Relaxed structures: Fd-3m TiW(111) [bcc (111)] on Fm-3m Cu(111)

1 cell of TiW(111) on 3 of Cu(111), with [1-10] along [1-21]; the film is strained by −2.5% and −2.5% in the plane and +2.7% along its normal. The learned potential PET-MAD placed the film on the substrate, for up to three pairs of terminations. DFT then relaxed up to 6 Å on each side of the interface, with the rest of the substrate held and the rest of the film rigid, and the same atoms of each slab alone.

The strained slab of Fd-3m TiW(111) [bcc (111)] alone (8 Ti and 8 W atoms), relaxed in r2SCAN+rVV10:
16
Lattice="0 4.3716 0 -3.7859 -2.1858 0 0 0 28" pbc="T T F"
Ti -0.07 0.169 7.006
W -2.598 0.163 8.044
W -1.346 2.329 8.763
Ti -0.085 0.142 9.748
Ti -2.599 0.16 10.724
W -1.342 2.337 11.656
W -0.082 0.149 12.588
Ti -2.605 0.148 13.531
Ti -1.344 2.335 14.471
W -0.083 0.149 15.415
W -2.607 0.148 16.338
Ti -1.344 2.333 17.264
Ti -0.081 0.148 18.226
W -2.604 0.143 19.231
W -1.341 2.325 19.958
Ti -0.079 0.145 20.99

The interface (18 Cu, 8 Ti and 8 W atoms), relaxed in r2SCAN+rVV10:
34
Lattice="0 4.3716 0 -3.7859 -2.1858 0 0 0 40.32" pbc="T T F"
Cu -3.785 0.724 7.228
Cu -1.261 0.724 7.228
Cu -2.523 2.909 7.228
Cu -2.524 1.452 9.255
Cu 0 1.452 9.255
Cu -1.262 3.638 9.255
Cu -2.519 0.002 11.288
Cu -3.781 2.188 11.288
Cu -1.257 2.188 11.288
Cu -3.777 0.733 13.34
Cu -1.261 0.734 13.331
Cu -2.519 2.913 13.34
Cu -1.24 -0.714 15.371
Cu -0.018 1.436 15.371
Cu -2.538 1.487 15.408
Cu -2.551 -0.039 17.311
Cu -1.239 2.244 17.424
Cu -3.786 -2.156 17.726
W -1.995 0.96 19.503
W -0.75 3.118 20.12
Ti -3.278 -1.261 20.934
Ti -2.013 0.933 22.081
W -0.747 3.127 22.977
W -3.275 -1.249 23.871
Ti -2.011 0.941 24.846
Ti -0.749 3.127 25.786
W -3.274 -1.245 26.73
W -2.012 0.941 27.664
Ti -0.749 3.125 28.582
Ti -3.276 -1.246 29.528
W -2.014 0.939 30.48
W -0.749 3.123 31.456
Ti -3.273 -1.252 32.24
Ti -2.017 0.936 33.13

The strained slab of Fd-3m TiW(111) [bcc (111)] alone (8 Ti and 8 W atoms), relaxed in r2SCAN+rVV10:
16
Lattice="0 4.3716 0 -3.7859 -2.1858 0 0 0 26.88" pbc="T T F"
W -2.035 0.948 6.635
W -0.781 3.121 7.375
Ti -3.313 -1.265 8.092
Ti -2.046 0.93 9.183
W -0.779 3.125 10.101
W -3.307 -1.254 11.001
Ti -2.04 0.941 11.961
Ti -0.778 3.127 12.902
W -3.303 -1.245 13.845
W -2.041 0.941 14.78
Ti -0.778 3.126 15.698
Ti -3.305 -1.246 16.643
W -2.043 0.939 17.595
W -0.778 3.123 18.572
Ti -3.302 -1.252 19.355
Ti -2.046 0.936 20.246

The interface (18 Cu, 8 Ti and 8 W atoms), relaxed in r2SCAN+rVV10:
34
Lattice="0 4.3716 0 -3.7859 -2.1858 0 0 0 40.32" pbc="T T F"
Cu -3.785 0.724 7.323
Cu -1.261 0.724 7.323
Cu -2.523 2.909 7.323
Cu -2.524 1.452 9.351
Cu 0 1.452 9.351
Cu -1.262 3.638 9.351
Cu -2.519 0.002 11.383
Cu -3.781 2.188 11.383
Cu -1.257 2.188 11.383
Cu -2.494 -1.405 13.428
Cu -3.763 0.781 13.428
Cu -1.227 0.771 13.433
Cu -2.439 1.529 15.437
Cu -1.248 -0.667 15.515
Cu -3.744 -0.584 15.469
Cu -3.64 -2.029 17.299
Cu -2.389 0.215 17.65
Cu -1.1 2.518 18.474
Ti -3.6 -1.761 19.647
Ti -2.332 0.447 20.252
W -1.058 2.652 21.276
W -3.582 -1.719 22.273
Ti -2.321 0.466 23.139
Ti -1.049 2.668 24.129
W -3.573 -1.703 25.051
W -2.311 0.483 25.985
Ti -1.048 2.668 26.928
Ti -3.572 -1.703 27.869
W -2.312 0.481 28.799
W -1.05 2.666 29.726
Ti -3.573 -1.706 30.647
Ti -2.309 0.477 31.73
W -1.047 2.66 32.457
W -3.574 -1.711 33.196

The strained slab of Fd-3m TiW(111) [bcc (111)] alone (8 Ti and 8 W atoms), relaxed in r2SCAN+rVV10:
16
Lattice="0 4.3716 0 -3.7859 -2.1858 0 0 0 26.88" pbc="T T F"
Ti -3.353 -1.243 6.603
Ti -2.123 0.875 7.532
W -0.864 3.055 8.326
W -3.381 -1.304 9.273
Ti -2.127 0.866 10.232
Ti -0.856 3.069 11.151
W -3.369 -1.285 12.102
W -2.107 0.901 13.037
Ti -0.844 3.086 13.98
Ti -3.369 -1.285 14.92
W -2.109 0.899 15.85
W -0.847 3.084 16.777
Ti -3.37 -1.288 17.698
Ti -2.106 0.895 18.782
W -0.844 3.078 19.509
W -3.37 -1.293 20.247
